Relaxed structures: AlN

Biaxial strain was applied to AlN in the (001) plane. Positive strain is tensile. The atoms and the rest of the lattice relaxed, so that the only stress is the imposed one.

AlN (F-43m), relaxed in TM (VASP):
{"group": "F-43m", "cell": {"a": 4.367}, "sites": [["Al", "4a", 0, 0, 0], ["N", "4c", 0.25, 0.25, 0.25]]}

AlN (F-43m), -1% biaxial strain in the (001) plane, relaxed in r2SCAN (VASP):
{"group": "I-4m2", "cell": {"a": 3.057, "c": 4.412}, "sites": [["Al", "2a", 0, 0, 0], ["N", "2d", 0, 0.5, 0.75]]}

AlN (F-43m), -1% biaxial strain in the (001) plane, relaxed in PBEsol (Quantum ESPRESSO):
{"group": "I-4m2", "cell": {"a": 3.066, "c": 4.427}, "sites": [["Al", "2a", 0, 0, 0], ["N", "2d", 0, 0.5, 0.75]]}

AlN (F-43m), -1% biaxial strain in the (001) plane, relaxed in LDA (ABINIT):
{"group": "I-4m2", "cell": {"a": 3.033, "c": 4.379}, "sites": [["Al", "2a", 0, 0, 0], ["N", "2d", 0, 0.5, 0.75]]}

AlN (F-43m), -1% biaxial strain in the (001) plane, relaxed in TM (VASP):
{"group": "I-4m2", "cell": {"a": 3.057, "c": 4.415}, "sites": [["Al", "2a", 0, 0, 0], ["N", "2d", 0, 0.5, 0.75]]}

AlN (F-43m), -1% biaxial strain in the (001) plane, relaxed in SCAN (VASP):
{"group": "I-4m2", "cell": {"a": 3.054, "c": 4.405}, "sites": [["Al", "2a", 0, 0, 0], ["N", "2d", 0, 0.5, 0.75]]}

AlN (F-43m), -1% biaxial strain in the (001) plane, relaxed in optB88-vdW (SIESTA):
{"group": "I-4m2", "cell": {"a": 3.09, "c": 4.459}, "sites": [["Al", "2a", 0, 0, 0], ["N", "2d", 0, 0.5, 0.75]]}

AlN (F-43m), +1% biaxial strain in the (001) plane, relaxed in r2SCAN (VASP):
{"group": "I-4m2", "cell": {"a": 3.119, "c": 4.32}, "sites": [["Al", "2a", 0, 0, 0], ["N", "2c", 0, 0.5, 0.25]]}

AlN (F-43m), +1% biaxial strain in the (001) plane, relaxed in PBEsol (Quantum ESPRESSO):
{"group": "I-4m2", "cell": {"a": 3.128, "c": 4.33}, "sites": [["Al", "2a", 0, 0, 0], ["N", "2d", 0, 0.5, 0.75]]}

AlN (F-43m), +1% biaxial strain in the (001) plane, relaxed in LDA (ABINIT):
{"group": "I-4m2", "cell": {"a": 3.095, "c": 4.285}, "sites": [["Al", "2a", 0, 0, 0], ["N", "2d", 0, 0.5, 0.75]]}

AlN (F-43m), +1% biaxial strain in the (001) plane, relaxed in TM (VASP):
{"group": "I-4m2", "cell": {"a": 3.119, "c": 4.317}, "sites": [["Al", "2a", 0, 0, 0], ["N", "2d", 0, 0.5, 0.75]]}

AlN (F-43m), +1% biaxial strain in the (001) plane, relaxed in SCAN (VASP):
{"group": "I-4m2", "cell": {"a": 3.116, "c": 4.316}, "sites": [["Al", "2a", 0, 0, 0], ["N", "2c", 0, 0.5, 0.25]]}

AlN (F-43m), +1% biaxial strain in the (001) plane, relaxed in optB88-vdW (SIESTA):
{"group": "I-4m2", "cell": {"a": 3.153, "c": 4.367}, "sites": [["Al", "2a", 0, 0, 0], ["N", "2d", 0, 0.5, 0.75]]}

AlN (F-43m), +2% biaxial strain in the (001) plane, relaxed in r2SCAN (VASP):
{"group": "I-4m2", "cell": {"a": 3.15, "c": 4.27}, "sites": [["Al", "2a", 0, 0, 0], ["N", "2c", 0, 0.5, 0.25]]}

AlN (F-43m), +2% biaxial strain in the (001) plane, relaxed in PBEsol (Quantum ESPRESSO):
{"group": "I-4m2", "cell": {"a": 3.159, "c": 4.278}, "sites": [["Al", "2a", 0, 0, 0], ["N", "2d", 0, 0.5, 0.75]]}

AlN (F-43m), +2% biaxial strain in the (001) plane, relaxed in LDA (ABINIT):
{"group": "I-4m2", "cell": {"a": 3.125, "c": 4.233}, "sites": [["Al", "2a", 0, 0, 0], ["N", "2d", 0, 0.5, 0.75]]}

AlN (F-43m), +2% biaxial strain in the (001) plane, relaxed in TM (VASP):
{"group": "I-4m2", "cell": {"a": 3.15, "c": 4.265}, "sites": [["Al", "2a", 0, 0, 0], ["N", "2d", 0, 0.5, 0.75]]}

AlN (F-43m), +2% biaxial strain in the (001) plane, relaxed in SCAN (VASP):
{"group": "I-4m2", "cell": {"a": 3.147, "c": 4.267}, "sites": [["Al", "2a", 0, 0, 0], ["N", "2d", 0, 0.5, 0.75]]}

AlN (F-43m), +2% biaxial strain in the (001) plane, relaxed in optB88-vdW (SIESTA):
{"group": "I-4m2", "cell": {"a": 3.184, "c": 4.316}, "sites": [["Al", "2a", 0, 0, 0], ["N", "2d", 0, 0.5, 0.75]]}

AlN (F-43m), +2% biaxial strain in the (001) plane, other dimensions held, relaxed in r2SCAN (VASP):
{"group": "I-4m2", "cell": {"a": 3.15, "c": 4.367}, "sites": [["Al", "2a", 0, 0, 0], ["N", "2c", 0, 0.5, 0.25]]}

AlN (F-43m), +2% biaxial strain in the (001) plane, other dimensions held, relaxed in PBEsol (Quantum ESPRESSO):
{"group": "I-4m2", "cell": {"a": 3.159, "c": 4.38}, "sites": [["Al", "2a", 0, 0, 0], ["N", "2d", 0, 0.5, 0.75]]}

AlN (F-43m), +2% biaxial strain in the (001) plane, other dimensions held, relaxed in LDA (ABINIT):
{"group": "I-4m2", "cell": {"a": 3.125, "c": 4.333}, "sites": [["Al", "2a", 0, 0, 0], ["N", "2d", 0, 0.5, 0.75]]}

AlN (F-43m), +2% biaxial strain in the (001) plane, other dimensions held, relaxed in TM (VASP):
{"group": "I-4m2", "cell": {"a": 3.15, "c": 4.367}, "sites": [["Al", "2a", 0, 0, 0], ["N", "2d", 0, 0.5, 0.75]]}

AlN (F-43m), +2% biaxial strain in the (001) plane, other dimensions held, relaxed in SCAN (VASP):
{"group": "I-4m2", "cell": {"a": 3.147, "c": 4.363}, "sites": [["Al", "2a", 0, 0, 0], ["N", "2d", 0, 0.5, 0.75]]}

AlN (F-43m), +2% biaxial strain in the (001) plane, other dimensions held, relaxed in optB88-vdW (SIESTA):
{"group": "I-4m2", "cell": {"a": 3.184, "c": 4.414}, "sites": [["Al", "2a", 0, 0, 0], ["N", "2d", 0, 0.5, 0.75]]}
